Relaxed structures: R-3m AgScO2(0001) on Fm-3m CeO2(111)

4 cells of AgScO2(0001) on 3 of CeO2(111), with [11-20] along [1-21]; the film is strained by +3.8% and +3.8% in the plane and −1.6% along its normal. The learned potential PET-MAD placed the film on the substrate, for up to three pairs of terminations. DFT then relaxed up to 6 Å on each side of the interface, with the rest of the substrate held and the rest of the film rigid, and the same atoms of each slab alone.

The interface (12 Ag, 18 Ce, 60 O and 12 Sc atoms), relaxed in r2SCAN+rVV10:
102
Lattice="0 6.6408 0 -5.7511 -3.3204 0 0 0 50.4" pbc="T T F"
O -3.83 0.001 6.932
O -5.747 3.322 6.932
O -1.913 3.322 6.932
Ce -5.749 1.106 7.687
Ce -1.915 1.106 7.687
Ce -3.832 4.427 7.687
O -5.749 -1.106 8.485
O -1.915 -1.106 8.485
O -3.832 2.215 8.485
O -3.833 -2.213 10.006
O -5.75 1.108 10.006
O -1.916 1.108 10.006
Ce -1.919 -1.105 10.802
Ce -3.836 2.216 10.802
Ce -0.002 2.216 10.802
O -3.834 0 11.576
O 0 0 11.576
O -1.917 3.32 11.576
O -1.917 -1.107 13.139
O -3.834 2.214 13.139
O 0 2.214 13.139
Ce -3.834 0 13.922
Ce 0 0 13.922
Ce -1.917 3.32 13.922
O -3.834 -2.214 14.704
O -1.917 1.107 14.704
O 0 4.427 14.704
O -3.834 0 16.27
O 0 0 16.27
O -1.917 3.32 16.27
Ce -3.834 -2.214 17.052
Ce -1.917 1.107 17.052
Ce 0 4.427 17.052
O -1.917 -1.107 17.835
O -3.834 2.214 17.835
O 0 2.214 17.835
O -3.837 -2.214 19.405
O -1.922 1.106 19.42
O -0.004 4.426 19.416
Ce -1.923 -1.107 20.182
Ce -3.84 2.21 20.181
Ce -0.005 2.213 20.183
O -3.848 -0.023 21.004
O -5.739 3.325 20.999
O -1.937 3.333 21.001
O -1.909 -1.076 22.534
O -3.83 2.179 22.526
O -0.05 2.211 22.541
Ce -5.736 -3.296 23.289
Ce -3.832 -0.039 23.301
Ce -1.972 3.322 23.291
O -3.841 4.421 24.015
O -0.008 4.433 24.066
O -1.966 1.109 24.189
Ag -0.18 4.368 26.077
Ag -1.327 1.066 26.181
O -3.082 -0.678 28.003
O -0.288 0.955 27.955
O -3.073 2.582 27.993
O -0.251 4.274 28.052
Sc -4.037 4.275 28.82
Sc -4.02 0.952 28.926
Sc -1.236 -0.702 28.995
Sc -1.233 2.615 29.007
O -5.032 -0.729 29.948
O -5.031 2.64 29.945
O -2.148 0.955 29.976
O -2.175 4.275 29.958
Ag -5.038 -0.706 31.992
Ag -2.163 0.954 31.992
Ag -5.038 2.614 31.992
Ag -2.163 4.274 31.992
O -5.037 -0.707 34.054
O -2.162 0.953 34.054
O -5.037 2.613 34.054
O -2.162 4.274 34.054
Sc -3.12 -0.707 35.038
Sc -0.245 0.953 35.038
Sc -3.12 2.613 35.038
Sc -0.245 4.273 35.038
O -4.079 0.952 36.022
O -1.203 2.612 36.022
O -4.079 4.272 36.022
O -1.203 5.933 36.022
Ag -4.08 0.954 38.084
Ag -1.204 2.614 38.084
Ag -4.08 4.274 38.084
Ag -1.204 5.934 38.084
O -1.225 -0.706 40.146
O -4.047 0.955 40.138
O -1.225 2.614 40.146
O -4.047 4.276 40.138
Sc -5.061 -0.702 41.049
Sc -5.061 2.619 41.049
Sc -2.124 0.952 41.174
Sc -2.124 4.273 41.174
O -0.227 0.956 42.065
O -0.227 4.277 42.065
O -3.131 -0.704 42.16
O -3.131 2.616 42.16
Ag -4.173 -2.365 43.444
Ag -4.173 0.955 43.444

The strained slab of R-3m AgScO2(0001) alone (12 Ag, 24 O and 12 Sc atoms), relaxed in r2SCAN+rVV10:
48
Lattice="0 6.6408 0 -5.7511 -3.3204 0 0 0 30.24" pbc="T T F"
Ag -2.083 0.953 6.663
Ag -2.082 4.274 6.663
O -3.139 -0.707 7.982
O -3.139 2.613 7.982
O -0.315 0.953 8.091
O -0.315 4.273 8.091
Sc -4.155 -2.367 8.97
Sc -4.155 0.953 8.971
Sc -1.219 2.614 9.116
Sc -1.218 5.934 9.117
O -5.047 -0.707 10.005
O -2.244 0.953 10.018
O -5.047 2.613 10.005
O -2.244 4.273 10.018
Ag -5.08 -0.709 12.073
Ag -2.205 0.952 12.073
Ag -5.08 2.612 12.073
Ag -2.205 4.272 12.073
O -5.079 -0.709 14.135
O -2.204 0.951 14.135
O -5.079 2.611 14.135
O -2.204 4.271 14.135
Sc -3.162 -0.71 15.119
Sc -0.287 0.951 15.119
Sc -3.162 2.611 15.119
Sc -0.287 4.271 15.119
O -4.121 -2.371 16.103
O -1.245 -0.711 16.103
O -4.121 0.95 16.103
O -1.245 2.61 16.103
Ag -4.122 -2.369 18.165
Ag -1.246 -0.709 18.165
Ag -4.122 0.952 18.165
Ag -1.246 2.612 18.165
O -1.267 -0.709 20.227
O -4.089 0.953 20.219
O -1.267 2.612 20.227
O -4.089 4.273 20.219
Sc -5.103 -0.704 21.13
Sc -5.103 2.616 21.13
Sc -2.166 0.95 21.255
Sc -2.166 4.27 21.255
O -0.269 0.954 22.146
O -0.269 4.274 22.146
O -3.173 -0.707 22.241
O -3.173 2.614 22.241
Ag -4.215 -2.368 23.525
Ag -4.215 0.953 23.525
